Relaxed point defects in BiZrO4 (P-1)

Each is one defect in a periodic cell, named by the atoms that it adds and removes. Nearby atoms may have rearranged, and its site needn't be the most stable one. Unless it was free, the lattice is the bulk crystal's, which may come from another functional.

One interstitial Bi atom (Bi13O48Zr12, charge +4, atomic moments summing to 0.9 μB), loosely relaxed in r2SCAN:
73
Lattice="-5.3689 0.985 -7.7938 5.8971 -7.8208 -0.061 -4.8389 -8.4836 7.3844" pbc="T T T"
Bi -3.998 -0.244 -6.733
O -2.989 -2.393 -6.474
O 0.317 -6.325 -6.209
Zr -6.575 -1.98 -5.421
O -0.419 -3.935 -5.322
O -1.874 -7.857 -5.228
Zr -1.296 -5.924 -4.791
O -4.927 -0.927 -4.744
O -2.875 -4.508 -4.597
O -1.505 -9.766 -3.608
O -2.067 -2.208 -3.363
Zr -3.104 -8.482 -3.334
O -5.245 -5.769 -3.341
O 0.055 -5.774 -3.244
Zr -3.611 -0.786 -3.152
O -2.55 -6.529 -2.999
O -4.078 -10.596 -2.864
O 2.912 -6.681 -2.829
Zr -3.671 -4.57 -2.715
Zr 1.706 -4.778 -2.558
O -4.588 -2.744 -2.597
O 0.74 -2.96 -2.488
O -1.301 -11.761 -1.921
O -4.719 -8.332 -1.942
Bi -0.452 -9.811 -1.799
O 0.723 -8.122 -1.783
Bi -5.83 -10.199 -1.74
Bi -6.209 -6.879 -1.631
O -1.971 -4.307 -1.5
Bi -1.044 -2.438 -1.471
O -7.382 -8.782 -1.408
O -2.114 -8.696 -1.313
Bi -0.939 -6.428 -1.232
O 3.319 -8.877 -1.148
O -3.786 -12.866 -0.934
O 0.865 -5.163 -0.679
O -4.503 -5.03 -0.704
Bi -0.677 -12.346 0.034
O -5.204 -10.155 0.23
O 0.005 -10.26 0.266
O -0.396 -2.501 0.503
O -7.649 -6.397 0.73
Bi 1.983 -8.785 0.848
Bi -3.484 -8.719 0.787
O -2.217 -6.56 0.841
O 3.063 -6.661 0.92
O -2.338 -11.223 1.046
Bi -3.511 -13 1.143
Bi 1.512 -5.277 1.281
Bi -3.708 -5.205 1.278
O -2.978 -3.288 1.27
O 0.418 -7.121 1.44
O -4.919 -6.977 1.393
O 0.236 -12.416 2.094
Zr -6.122 -10.56 2.107
O -0.274 -4.789 2.323
Zr -0.684 -10.453 2.443
O -7.181 -8.648 2.407
O -1.841 -8.759 2.49
Zr -0.686 -14.554 2.739
O -4.412 -9.572 2.729
Zr -1.135 -6.784 2.814
O -2.336 -13.231 2.922
O 0.928 -9.489 2.917
O -2.726 -5.399 3.152
O -1.591 -10.865 4.161
O 0.637 -14.419 4.258
Zr -3.241 -9.479 4.385
O -2.487 -7.527 4.693
Zr 2.227 -13.406 4.937
O -4.743 -9.1 5.764
O -1.366 -13.009 6.013
Bi -0.368 -15.203 6.305

One interstitial Bi atom (Bi13O48Zr12, charge -2, atomic moments summing to 0.9 μB), loosely relaxed in r2SCAN:
73
Lattice="-5.3689 0.985 -7.7938 5.8971 -7.8208 -0.061 -4.8389 -8.4836 7.3844" pbc="T T T"
Bi -3.982 -0.158 -6.747
O -2.886 -2.414 -6.48
O 0.3 -6.346 -6.24
Zr -6.555 -2.072 -5.393
O -1.849 -7.848 -5.189
O -0.494 -3.933 -5.155
Zr -1.233 -5.942 -4.775
O -4.891 -0.945 -4.764
O -2.909 -4.673 -4.658
O -1.275 -9.573 -3.543
O -5.212 -5.78 -3.426
Zr -3.064 -8.53 -3.346
O -2.137 -2.316 -3.329
O 0.071 -5.821 -3.189
Zr -3.639 -0.841 -3.155
O -3.775 -10.538 -3.149
O -2.465 -6.536 -2.995
O 2.904 -6.762 -2.868
Zr -3.617 -4.6 -2.727
Zr 1.739 -4.709 -2.597
O 0.675 -2.953 -2.492
O -4.611 -2.803 -2.537
O -4.571 -8.281 -1.948
O -1.381 -11.75 -1.819
O 0.733 -8.167 -1.754
Bi -5.701 -10.352 -1.687
Bi -0.452 -9.871 -1.669
Bi -6.06 -6.864 -1.654
O -7.339 -8.733 -1.461
O -1.932 -4.319 -1.444
Bi -1.032 -2.451 -1.405
O 3.319 -8.913 -1.162
O -2.115 -8.745 -1.241
Bi -0.933 -6.469 -1.229
O -3.988 -12.679 -1.125
O -4.282 -5.369 -0.989
O 0.771 -5.111 -0.695
Bi -0.576 -12.472 0.119
O 0.185 -10.267 0.34
O -5.083 -10.2 0.417
O -0.286 -2.542 0.532
O -7.736 -6.429 0.677
Bi 2.042 -8.86 0.891
Bi -3.523 -8.684 0.907
O -2.166 -6.616 0.9
O 3.174 -6.637 0.864
Bi -3.587 -12.881 1.047
O -2.149 -11.122 1.017
Bi 1.615 -5.283 1.187
Bi -3.674 -5.132 1.206
O -2.773 -3.099 1.17
O -5.11 -7.103 1.299
O 0.474 -7.11 1.37
Zr -6.079 -10.529 2.168
O -0.038 -12.469 2.345
O -0.105 -4.78 2.275
O -7.205 -8.714 2.436
Zr -0.709 -10.533 2.498
O -1.8 -8.76 2.623
Zr -0.719 -14.555 2.692
Zr -1.071 -6.768 2.737
O -2.466 -13.398 2.895
O -4.416 -9.498 2.875
O 0.953 -9.488 2.892
O -2.403 -5.198 3.161
O -1.798 -11.024 4.097
O 0.654 -14.41 4.18
Zr -3.152 -9.462 4.501
O -2.51 -7.453 4.69
Zr 2.316 -13.37 4.822
O -4.695 -9.125 5.864
O -1.565 -13.201 6.087
Bi -0.39 -15.142 6.233

One interstitial Zr atom (Bi12O48Zr13, charge +2), loosely relaxed in r2SCAN:
73
Lattice="-5.3689 0.985 -7.7938 5.8971 -7.8208 -0.061 -4.8389 -8.4836 7.3844" pbc="T T T"
Bi -4.036 -0.199 -6.723
O -2.85 -2.394 -6.569
O 0.436 -6.288 -6.143
Zr -6.615 -2.063 -5.392
O -0.321 -3.918 -5.28
O -1.856 -7.969 -5.163
Zr -1.242 -5.979 -4.818
O -4.906 -0.976 -4.805
O -2.788 -4.508 -4.636
O -5.24 -5.856 -3.624
O -1.258 -9.885 -3.496
O 0.108 -5.911 -3.264
O -2.005 -2.043 -3.31
Zr -2.945 -8.681 -3.244
Zr -3.721 -0.856 -3.126
O 2.803 -6.715 -3.015
O -2.471 -6.609 -3.038
O -3.762 -10.643 -2.794
Zr -3.666 -4.763 -2.788
Zr 1.659 -4.757 -2.628
O -4.549 -2.907 -2.641
O 0.668 -2.935 -2.447
O -4.547 -8.132 -1.982
O -1.323 -12.152 -1.703
O 0.67 -8.381 -1.723
Bi -5.782 -10.338 -1.62
Bi -0.407 -10.251 -1.592
O -7.259 -8.402 -1.647
O -1.942 -4.401 -1.628
Bi -1.148 -2.523 -1.376
Bi -0.843 -6.605 -1.26
O -2.01 -8.909 -1.232
O 3.176 -8.981 -1.075
Bi 4.357 -6.681 -1.13
O -3.988 -12.886 -1.008
Bi -6.305 -6.344 -0.799
O -4.501 -5.02 -0.838
O 0.788 -5.122 -0.738
O 0.227 -10.435 0.381
O -5.086 -10.139 0.374
O -0.386 -2.583 0.547
O -2.329 -6.421 0.698
O -1.803 -14.165 0.752
Bi -3.372 -8.792 0.76
O -2.475 -11.015 0.911
Bi 1.912 -8.895 0.86
O 3.166 -6.683 0.92
Bi -3.452 -12.872 1.013
O -5.077 -6.934 1.117
Bi -3.869 -5.083 1.145
O -2.942 -3.243 1.131
O 0.447 -7.011 1.189
Bi 1.629 -5.246 1.171
Zr -6.061 -10.501 2.147
O 0.301 -12.547 2.232
Zr -0.855 -10.871 2.153
O -1.358 -8.645 2.177
O -7.147 -8.629 2.278
O -0.144 -4.76 2.268
Zr -1.186 -6.604 2.471
Zr -0.704 -14.513 2.713
O -4.387 -9.426 2.784
O -2.188 -12.914 2.904
O -2.721 -5.206 2.998
O 0.812 -9.73 3.159
O -1.758 -10.473 3.931
O 0.697 -14.542 4.214
O -2.423 -7.543 4.328
Zr -0.58 -8.773 4.402
Zr -3.49 -9.379 4.579
Zr 2.336 -13.438 4.857
O -1.55 -13.191 5.972
O -4.837 -9.145 6.041

One interstitial Zr atom (Bi12O48Zr13, charge +4), loosely relaxed in r2SCAN:
73
Lattice="-5.3689 0.985 -7.7938 5.8971 -7.8208 -0.061 -4.8389 -8.4836 7.3844" pbc="T T T"
Bi -3.976 -0.244 -6.73
O -2.969 -2.4 -6.468
O 0.381 -6.318 -6.194
Zr -6.53 -1.991 -5.397
O -0.384 -3.932 -5.316
O -1.827 -7.881 -5.196
Zr -1.254 -5.934 -4.783
O -4.895 -0.93 -4.742
O -2.841 -4.517 -4.58
O -1.483 -9.848 -3.583
O -2.042 -2.19 -3.362
Zr -3.064 -8.512 -3.33
O -5.228 -5.781 -3.35
O 0.086 -5.785 -3.229
Zr -3.595 -0.787 -3.134
O -2.526 -6.548 -2.985
O -4.036 -10.599 -2.851
O 2.942 -6.692 -2.827
Zr -3.644 -4.598 -2.703
Zr 1.742 -4.765 -2.559
O -4.575 -2.777 -2.61
O 0.75 -2.968 -2.474
O -4.7 -8.327 -1.951
O -1.276 -11.869 -1.771
Bi -0.432 -9.889 -1.76
O 0.73 -8.174 -1.771
Bi -5.799 -10.201 -1.745
Bi -6.202 -6.876 -1.649
O -1.954 -4.32 -1.487
Bi -1.034 -2.445 -1.459
O -7.35 -8.777 -1.419
O -2.077 -8.733 -1.307
Bi -0.888 -6.468 -1.242
O 3.323 -8.9 -1.138
O -3.821 -12.866 -0.945
O 0.914 -5.2 -0.681
O -4.574 -4.99 -0.67
Zr -0.597 -12.4 0.053
O -5.174 -10.164 0.226
O 0.035 -10.343 0.284
O -0.368 -2.503 0.515
O -7.532 -6.244 0.682
Bi -3.466 -8.711 0.781
O -2.197 -6.571 0.824
Bi 2.01 -8.818 0.864
O 3.101 -6.681 0.943
O -2.203 -11.296 1.003
Bi -3.475 -12.975 1.119
Bi 1.552 -5.293 1.285
Bi -3.671 -5.2 1.272
O -2.932 -3.292 1.281
O 0.447 -7.14 1.436
O -4.888 -6.975 1.372
O 0.239 -12.428 2.024
Zr -6.104 -10.56 2.107
O -0.243 -4.807 2.309
Zr -0.663 -10.479 2.422
O -7.15 -8.631 2.381
O -1.812 -8.775 2.483
Zr -0.655 -14.54 2.726
O -4.38 -9.58 2.72
Zr -1.104 -6.805 2.797
O -2.338 -13.279 2.913
O 0.966 -9.53 2.921
O -2.697 -5.428 3.147
O -1.585 -10.912 4.148
O 0.664 -14.391 4.253
Zr -3.221 -9.499 4.385
O -2.478 -7.546 4.693
Zr 2.278 -13.407 4.945
O -4.731 -9.109 5.754
O -1.345 -13.009 6.026
Bi -0.347 -15.199 6.299

One interstitial Zr atom (Bi12O48Zr13, charge -2), loosely relaxed in r2SCAN:
73
Lattice="-5.3689 0.985 -7.7938 5.8971 -7.8208 -0.061 -4.8389 -8.4836 7.3844" pbc="T T T"
O -2.74 -2.415 -6.705
Bi -4.059 -0.182 -6.701
O 0.421 -6.281 -6.171
O -0.264 -3.923 -5.262
Zr -6.649 -2.075 -5.312
O -1.896 -7.898 -5.167
Zr -1.23 -5.945 -4.832
O -4.932 -0.927 -4.804
O -2.717 -4.413 -4.666
O -5.229 -5.892 -3.719
O -1.288 -9.698 -3.438
O 0.126 -5.859 -3.297
O -1.901 -1.913 -3.227
Zr -2.975 -8.605 -3.127
O 2.788 -6.739 -3.095
Zr -3.794 -0.902 -3.065
O -2.462 -6.558 -3.043
Zr -3.71 -4.738 -2.819
O -4.488 -2.885 -2.786
Zr 1.638 -4.631 -2.704
O -3.751 -10.616 -2.58
O 0.653 -2.846 -2.37
O -4.703 -8.083 -1.984
O -7.447 -8.149 -1.812
O -7.479 -4.693 -1.774
O 0.683 -8.354 -1.683
O -1.945 -4.383 -1.656
Bi -5.722 -10.293 -1.575
Bi -0.492 -10.407 -1.477
Bi -1.184 -2.528 -1.253
O -2.096 -8.714 -1.166
Bi 4.265 -6.699 -1.168
Bi -0.79 -6.649 -1.238
O -4.186 -12.847 -1.043
O 3.109 -8.996 -1.016
O -4.571 -5.013 -1.035
Bi -6.259 -6.435 -0.786
O 0.967 -5.154 -0.813
O -4.974 -10.236 0.397
O -0.218 -2.719 0.577
O 0.436 -10.788 0.716
O -2.312 -6.425 0.698
O -1.821 -14.18 0.781
O -2.323 -11.057 0.826
Bi -3.265 -8.76 0.826
Bi -3.458 -12.841 0.917
Bi 1.878 -9.013 0.928
O 3.19 -6.632 0.926
O -2.691 -3.063 1.016
O 0.442 -6.935 1.117
Bi -3.954 -4.893 1.111
O -5.207 -7.028 1.194
Bi 1.646 -5.215 1.162
O -1.211 -8.688 2.071
Zr -6.065 -10.526 2.175
O -7.157 -8.724 2.243
Zr -0.83 -11.089 2.305
O -0.068 -4.726 2.305
Zr -1.21 -6.533 2.387
Zr -0.688 -14.563 2.712
O -2.236 -12.886 2.825
O -4.371 -9.559 2.761
O 0.31 -12.699 2.853
O -2.517 -4.995 3.081
O 0.8 -9.828 3.278
O -1.903 -10.418 3.893
O -2.494 -7.518 3.947
Zr -0.702 -8.756 4.272
O -5.068 -7.172 4.32
Zr -3.692 -9.175 4.597
Zr 2.269 -13.454 4.707
O -1.384 -13.132 5.616
O -4.907 -9.13 6.232

One interstitial Zr atom (Bi12O48Zr13, charge -4), loosely relaxed in r2SCAN:
73
Lattice="-5.3689 0.985 -7.7938 5.8971 -7.8208 -0.061 -4.8389 -8.4836 7.3844" pbc="T T T"
Bi -4.106 -0.094 -6.803
O -2.858 -2.359 -6.51
O 0.313 -6.274 -6.259
Zr -6.508 -2.066 -5.274
O -0.505 -3.877 -5.143
O -1.698 -7.867 -4.98
Zr -1.225 -5.87 -4.798
O -4.902 -0.858 -4.824
O -2.981 -4.657 -4.658
O -1.493 -10.004 -3.498
O -5.354 -5.722 -3.376
O -1.947 -2.127 -3.358
Zr -3.03 -8.531 -3.195
O 0.068 -5.728 -3.236
Zr -3.603 -0.824 -3.235
O 2.912 -6.745 -2.955
O -4.495 -2.792 -2.971
O -2.532 -6.477 -2.927
Zr 1.803 -4.669 -2.722
Zr -3.751 -4.633 -2.749
O 0.639 -2.978 -2.477
O 0.704 -8.127 -1.995
O -4.633 -8.296 -1.93
Bi -0.315 -9.964 -1.676
Bi -5.703 -10.403 -1.63
Bi -6.259 -6.861 -1.552
O -1.739 -12.09 -1.539
O -7.394 -8.794 -1.396
O -2.101 -4.315 -1.403
Bi -1.094 -2.482 -1.402
O -4.326 -12.506 -1.305
O -2.073 -8.7 -1.302
Bi -0.843 -6.523 -1.285
O 3.159 -9.043 -1.174
O -4.864 -4.798 -0.896
O 0.74 -5.029 -0.735
Zr -0.664 -12.139 0.177
O -4.871 -10.301 0.441
O -7.365 -6.201 0.548
O -0.359 -2.51 0.559
O 0.396 -10.325 0.794
O -2.02 -6.818 0.817
Bi -3.622 -12.725 0.928
O 3.25 -6.558 0.896
Bi 2.127 -8.943 1.028
Bi -3.264 -8.836 0.96
Bi -3.579 -5.27 1.11
Bi 1.652 -5.228 1.113
O 0.572 -7.107 1.219
O -1.949 -10.976 1.262
O -4.889 -7.203 1.279
O -2.793 -3.137 1.431
O 0.169 -12.578 2.078
Zr -6.012 -10.465 2.125
O -0.147 -4.804 2.175
O -7.199 -8.675 2.295
Zr -0.918 -6.888 2.619
Zr -6.54 -6.733 2.597
O -2.392 -13.425 2.777
Zr -0.348 -10.614 2.78
O -4.347 -9.499 2.894
O -1.651 -8.819 2.906
O 1.01 -9.139 3.053
O -2.504 -5.578 3.095
O 0.609 -14.436 4.107
O -1.787 -11.186 4.159
O 1.231 -11.481 4.329
Zr -3.153 -9.555 4.547
Zr 2.273 -13.382 4.781
O -2.791 -7.556 4.978
O -4.751 -9.188 5.911
Bi -0.426 -15.119 6.149
O -1.648 -13.236 6.099

One interstitial Zr atom (Bi12O48Zr13, charge +3, atomic moments summing to 0.9 μB), loosely relaxed in r2SCAN:
73
Lattice="-5.3689 0.985 -7.7938 5.8971 -7.8208 -0.061 -4.8389 -8.4836 7.3844" pbc="T T T"
Bi -4.048 -0.2 -6.698
O -2.845 -2.399 -6.58
O 0.438 -6.285 -6.142
Zr -6.624 -2.06 -5.38
O -0.31 -3.915 -5.29
O -1.856 -7.975 -5.146
Zr -1.234 -5.979 -4.828
O -4.927 -0.975 -4.786
O -2.775 -4.501 -4.63
O -5.236 -5.85 -3.636
O -1.347 -9.958 -3.489
O 0.11 -5.881 -3.273
O -2.015 -2.056 -3.307
Zr -2.945 -8.66 -3.24
Zr -3.716 -0.835 -3.126
O 2.812 -6.68 -2.998
O -2.484 -6.62 -3.018
Zr -3.661 -4.749 -2.782
O -3.9 -10.646 -2.727
Zr 1.655 -4.723 -2.66
O -4.557 -2.9 -2.646
O 0.662 -2.923 -2.43
O -4.588 -8.178 -1.96
O -1.335 -12.149 -1.701
O 0.651 -8.379 -1.748
Bi -5.801 -10.256 -1.599
Bi -0.41 -10.25 -1.594
O -7.233 -8.467 -1.602
O -1.94 -4.4 -1.618
Bi -1.162 -2.516 -1.364
Bi -0.814 -6.596 -1.26
O -2.012 -8.898 -1.234
O 3.176 -8.956 -1.08
Bi 4.388 -6.687 -1.13
O -3.939 -12.944 -1.019
Bi -6.305 -6.335 -0.794
O 0.905 -5.165 -0.765
O -4.518 -5.018 -0.841
O -5.083 -10.162 0.342
O 0.221 -10.43 0.382
O -0.394 -2.577 0.552
Bi -3.345 -8.791 0.741
O -2.331 -6.431 0.687
O -1.794 -14.171 0.76
O -2.471 -11.009 0.908
Bi 1.912 -8.897 0.863
O 3.176 -6.682 0.926
Bi -3.441 -12.873 1.005
O -5.083 -6.933 1.102
Bi -3.869 -5.09 1.138
O -2.938 -3.251 1.125
O 0.442 -7.01 1.178
Bi 1.638 -5.256 1.187
Zr -0.852 -10.888 2.156
Zr -6.083 -10.524 2.157
O -1.373 -8.642 2.193
O 0.319 -12.551 2.25
O -7.162 -8.636 2.307
O -0.145 -4.755 2.253
Zr -1.183 -6.594 2.454
Zr -0.695 -14.513 2.719
O -4.4 -9.455 2.757
O -2.173 -12.896 2.888
O -2.737 -5.233 2.999
O 0.813 -9.722 3.162
O -1.748 -10.471 3.953
O -5.165 -6.765 4.269
Zr -0.585 -8.752 4.379
O -2.426 -7.574 4.385
Zr -3.523 -9.372 4.539
Zr 2.324 -13.425 4.86
O -1.424 -13.087 5.859
O -4.852 -9.131 6.026

One interstitial Zr atom (Bi12O48Zr13, charge -3, atomic moments summing to 0.9 μB), loosely relaxed in r2SCAN:
73
Lattice="-5.3689 0.985 -7.7938 5.8971 -7.8208 -0.061 -4.8389 -8.4836 7.3844" pbc="T T T"
Bi -4.107 -0.1 -6.785
O -2.903 -2.356 -6.465
O 0.315 -6.277 -6.276
Zr -6.504 -2.056 -5.276
O -0.505 -3.867 -5.176
O -1.693 -7.868 -4.961
Zr -1.222 -5.865 -4.806
O -4.906 -0.839 -4.817
O -2.98 -4.665 -4.653
O -1.539 -10.05 -3.514
O -5.358 -5.735 -3.366
O -1.951 -2.118 -3.36
Zr -3.006 -8.526 -3.212
O 0.064 -5.708 -3.245
Zr -3.6 -0.8 -3.222
O -4.49 -2.78 -2.973
O 2.919 -6.708 -2.901
O -2.55 -6.483 -2.916
Zr 1.803 -4.662 -2.726
Zr -3.755 -4.631 -2.745
O 0.644 -2.978 -2.472
O 0.688 -8.128 -2.002
O -4.662 -8.368 -1.923
Bi -5.677 -10.391 -1.671
Bi -0.323 -9.968 -1.689
O -1.731 -12.116 -1.532
Bi -6.266 -6.869 -1.537
O -7.34 -8.858 -1.401
O -2.094 -4.308 -1.402
Bi -1.101 -2.472 -1.407
O -4.344 -12.403 -1.301
O -2.075 -8.69 -1.324
Bi -0.841 -6.521 -1.288
O 3.171 -9.008 -1.176
O -4.86 -4.807 -0.895
O 0.818 -5.092 -0.758
Zr -0.649 -12.143 0.175
O -4.962 -10.237 0.37
O -7.347 -6.207 0.549
O -0.363 -2.512 0.557
O 0.381 -10.301 0.764
O -2.017 -6.851 0.813
Bi -3.605 -12.737 0.926
Bi -3.273 -8.821 0.938
O 3.251 -6.55 0.89
Bi 2.125 -8.94 1.021
Bi -3.561 -5.276 1.1
Bi 1.645 -5.236 1.134
O 0.578 -7.114 1.226
O -1.952 -10.984 1.26
O -4.875 -7.201 1.292
O -2.805 -3.138 1.455
O 0.19 -12.565 2.076
Zr -6.041 -10.468 2.121
O -0.17 -4.814 2.168
O -7.205 -8.655 2.325
Zr -0.911 -6.907 2.62
Zr -6.52 -6.722 2.604
O -2.39 -13.424 2.775
Zr -0.366 -10.603 2.754
O -4.339 -9.54 2.859
O -1.673 -8.825 2.914
O 1.008 -9.154 3.052
O -2.523 -5.634 3.095
O 0.625 -14.437 4.125
O -1.766 -11.192 4.168
O 1.185 -11.492 4.369
Zr -3.165 -9.566 4.526
Zr 2.298 -13.386 4.781
O -2.805 -7.587 5.037
O -4.75 -9.188 5.903
O -1.596 -13.135 6.116
Bi -0.394 -15.103 6.167

One interstitial O atom (Bi12O49Zr12, charge +2), loosely relaxed in r2SCAN:
73
Lattice="-5.3689 0.985 -7.7938 5.8971 -7.8208 -0.061 -4.8389 -8.4836 7.3844" pbc="T T T"
Bi -3.923 -0.2 -6.78
O 0.469 -6.289 -6.372
O -2.936 -2.412 -6.396
O -1.846 -7.919 -5.219
Zr -0.967 -6.058 -4.828
O -4.994 -1.079 -4.797
O -2.69 -4.723 -4.733
O 0.632 -7.633 -4.114
O -1.503 -9.843 -3.516
O -5.229 -5.572 -3.4
Zr -3.107 -8.46 -3.295
O -2.177 -2.366 -3.338
O 0.103 -5.537 -3.154
Zr 2.182 -8.604 -3.054
O -2.425 -6.55 -2.964
O -4.056 -10.508 -2.758
Zr -3.515 -4.534 -2.793
O 2.943 -6.605 -2.67
Zr 1.818 -4.535 -2.577
O -4.606 -2.775 -2.514
O -4.788 -8.14 -1.996
O -1.453 -11.984 -1.658
Bi -5.836 -9.976 -1.734
Bi -0.527 -10.094 -1.586
O 0.678 -8.301 -1.538
Bi -6.223 -6.377 -1.455
O -7.454 -8.638 -1.45
O -1.902 -4.288 -1.449
Bi -1.056 -2.389 -1.412
O -2.12 -8.774 -1.258
O 3.367 -8.733 -1.196
Bi -0.848 -6.472 -1.24
O -3.988 -12.903 -1.051
O -4.379 -5.181 -0.91
O 0.974 -5.136 -0.715
O -5.28 -10.01 0.275
O 0.071 -10.244 0.402
O 3.312 -6.607 0.638
O -0.466 -2.436 0.568
O -7.56 -6.443 0.669
Bi -3.393 -8.812 0.819
Bi 1.879 -8.893 0.874
O -2.228 -6.563 0.854
Bi -3.264 -12.943 0.963
O -2.446 -11.046 1.108
Bi -3.856 -5.246 1.095
O -3.039 -3.331 1.087
Bi 1.637 -5.302 1.229
O -4.912 -7.07 1.365
O 0.523 -7.126 1.459
O -5.06 -12.421 1.965
O 0.297 -12.543 2.147
Zr -6.057 -10.634 2.175
O -0.175 -4.773 2.232
Zr -0.674 -10.729 2.29
Zr -1.438 -3.171 2.356
O -7.247 -8.665 2.523
O -1.769 -8.797 2.594
Zr -6.553 -6.739 2.687
O -4.455 -9.519 2.842
Zr -1.122 -6.766 2.794
O -2.287 -13.279 2.896
O 0.952 -9.659 2.896
O -2.655 -5.193 3.016
O -1.657 -10.964 4.162
O 0.62 -14.368 4.299
Zr -3.112 -9.343 4.364
O -2.512 -7.346 4.589
Zr 2.322 -13.25 4.826
O -4.087 -11.259 4.992
O -4.804 -8.913 5.843
O -1.275 -12.909 6.048
Bi -0.337 -15.085 6.19

One interstitial O atom (Bi12O49Zr12, charge +4), loosely relaxed in r2SCAN:
73
Lattice="-5.3689 0.985 -7.7938 5.8971 -7.8208 -0.061 -4.8389 -8.4836 7.3844" pbc="T T T"
Bi -3.994 -0.204 -6.721
O -2.946 -2.491 -6.392
O 0.553 -6.266 -6.146
O -1.905 -7.89 -5.259
Zr -6.584 -2.205 -5.347
Zr -1.083 -5.937 -4.901
O -5.069 -0.976 -4.691
O -2.687 -4.6 -4.639
O -1.619 -9.906 -3.526
O -5.149 -5.723 -3.425
Zr -3.199 -8.535 -3.289
Zr 2.157 -8.564 -3.24
O 0.126 -5.747 -3.22
O -2.19 -2.239 -3.237
O -2.359 -6.591 -2.941
O 2.878 -6.623 -2.932
Zr -3.607 -4.513 -2.776
O -4.057 -10.506 -2.692
Zr 1.823 -4.646 -2.662
O -4.646 -2.745 -2.603
O 0.71 -2.934 -2.396
O -4.755 -8.171 -1.921
O -1.299 -11.993 -1.763
O 0.518 -8.137 -1.832
Bi -5.878 -9.985 -1.689
Bi -0.495 -10.078 -1.618
O -1.859 -4.411 -1.538
O -7.479 -8.643 -1.361
Bi -0.883 -6.495 -1.377
Bi -6.245 -6.389 -1.416
Bi -1.092 -2.448 -1.353
O -1.991 -8.622 -1.26
O -3.808 -12.896 -1.084
O 3.077 -8.976 -0.919
O -4.409 -5.121 -0.901
O 0.853 -5.376 -0.754
O 0.299 -10.107 0.342
O -5.296 -10.007 0.312
O -2.03 -6.466 0.499
O -0.423 -2.595 0.59
Bi -3.317 -8.757 0.659
O -7.531 -6.45 0.692
Bi -3.219 -12.911 0.92
O -2.293 -11.021 0.854
O 3.171 -6.812 0.858
Bi 1.996 -8.956 0.975
Bi -3.787 -5.171 1.071
Bi 1.651 -5.389 1.213
O -2.955 -3.235 1.185
O 0.626 -7.299 1.393
O -4.749 -7.042 1.391
O -5.093 -12.438 1.886
O 0.335 -12.493 2.035
Zr -6.082 -10.622 2.162
O -0.129 -4.927 2.243
Zr -0.772 -10.765 2.272
O -1.632 -8.74 2.268
O -7.298 -8.69 2.407
O -3.947 -9.999 2.586
Zr -6.491 -6.719 2.654
O 0.986 -9.701 2.831
Zr -1.062 -6.877 2.787
O -2.135 -12.978 2.855
O -2.611 -5.362 2.911
O -4.926 -9.145 3.308
O 0.649 -14.268 4.231
O -1.55 -10.74 4.188
Zr -3.206 -9.399 4.595
O -2.466 -7.441 4.57
Zr 2.34 -13.261 4.809
O -4.811 -9.093 6.001
O -1.438 -12.862 6.073
Bi -0.32 -15.055 6.198

One interstitial O atom (Bi12O49Zr12, charge -2), loosely relaxed in r2SCAN:
73
Lattice="-5.3689 0.985 -7.7938 5.8971 -7.8208 -0.061 -4.8389 -8.4836 7.3844" pbc="T T T"
Bi -3.889 -0.178 -6.777
O 0.436 -6.265 -6.445
O -2.953 -2.438 -6.427
O -1.83 -7.874 -5.203
Zr -1.004 -6.018 -4.859
O -4.973 -1.052 -4.811
O -2.655 -4.582 -4.64
O 0.652 -7.594 -4.143
O -1.432 -9.698 -3.501
O -5.242 -5.61 -3.456
Zr -3.1 -8.456 -3.302
O -2.109 -2.272 -3.33
Zr 2.234 -8.551 -3.067
O 0.015 -5.557 -3.124
O -2.463 -6.553 -2.976
O -4.012 -10.501 -2.775
Zr -3.566 -4.548 -2.77
O 2.927 -6.627 -2.735
Zr 1.796 -4.666 -2.563
O -4.591 -2.761 -2.546
O -4.782 -8.159 -1.996
Bi -5.828 -10.001 -1.768
O -1.321 -11.975 -1.725
Bi -0.497 -10.071 -1.594
O -7.439 -8.666 -1.461
O 0.674 -8.27 -1.549
Bi -6.2 -6.373 -1.502
O -1.916 -4.274 -1.446
Bi -1.012 -2.405 -1.419
O -2.104 -8.763 -1.227
O 3.339 -8.832 -1.173
Bi -0.913 -6.49 -1.195
O -3.831 -12.754 -1.04
O -4.317 -5.336 -1.046
O 0.981 -5.241 -0.694
O -5.317 -10.017 0.256
O 0.171 -10.333 0.363
O -0.346 -2.479 0.545
O -7.559 -6.427 0.655
Bi -3.239 -12.913 0.95
Bi 1.974 -8.883 0.864
Bi -3.486 -8.725 0.868
O 3.188 -6.672 0.895
O -2.248 -6.598 0.905
O -2.441 -11.013 1.106
Bi -3.954 -5.135 1.091
O -2.877 -3.109 1.063
Bi 1.618 -5.35 1.282
O -5.043 -7.156 1.403
O 0.446 -7.129 1.471
O -5.071 -12.416 1.915
Zr -6.099 -10.659 2.156
O -0.147 -4.756 2.248
O -0.045 -12.53 2.304
Zr -0.691 -10.674 2.261
Zr -1.418 -3.146 2.361
O -7.27 -8.698 2.493
O -1.82 -8.784 2.587
Zr -0.658 -14.532 2.666
Zr -1.194 -6.736 2.749
O -4.451 -9.594 2.818
O -2.482 -13.387 2.885
O 0.981 -9.664 2.904
O -2.52 -5.092 3.13
O -1.633 -10.939 4.139
O 0.686 -14.358 4.242
Zr -3.129 -9.405 4.377
O -2.539 -7.375 4.589
Zr 2.323 -13.302 4.841
O -4.061 -11.378 4.951
O -4.723 -9.049 5.747
O -1.316 -12.871 6.055
Bi -0.277 -15.111 6.299
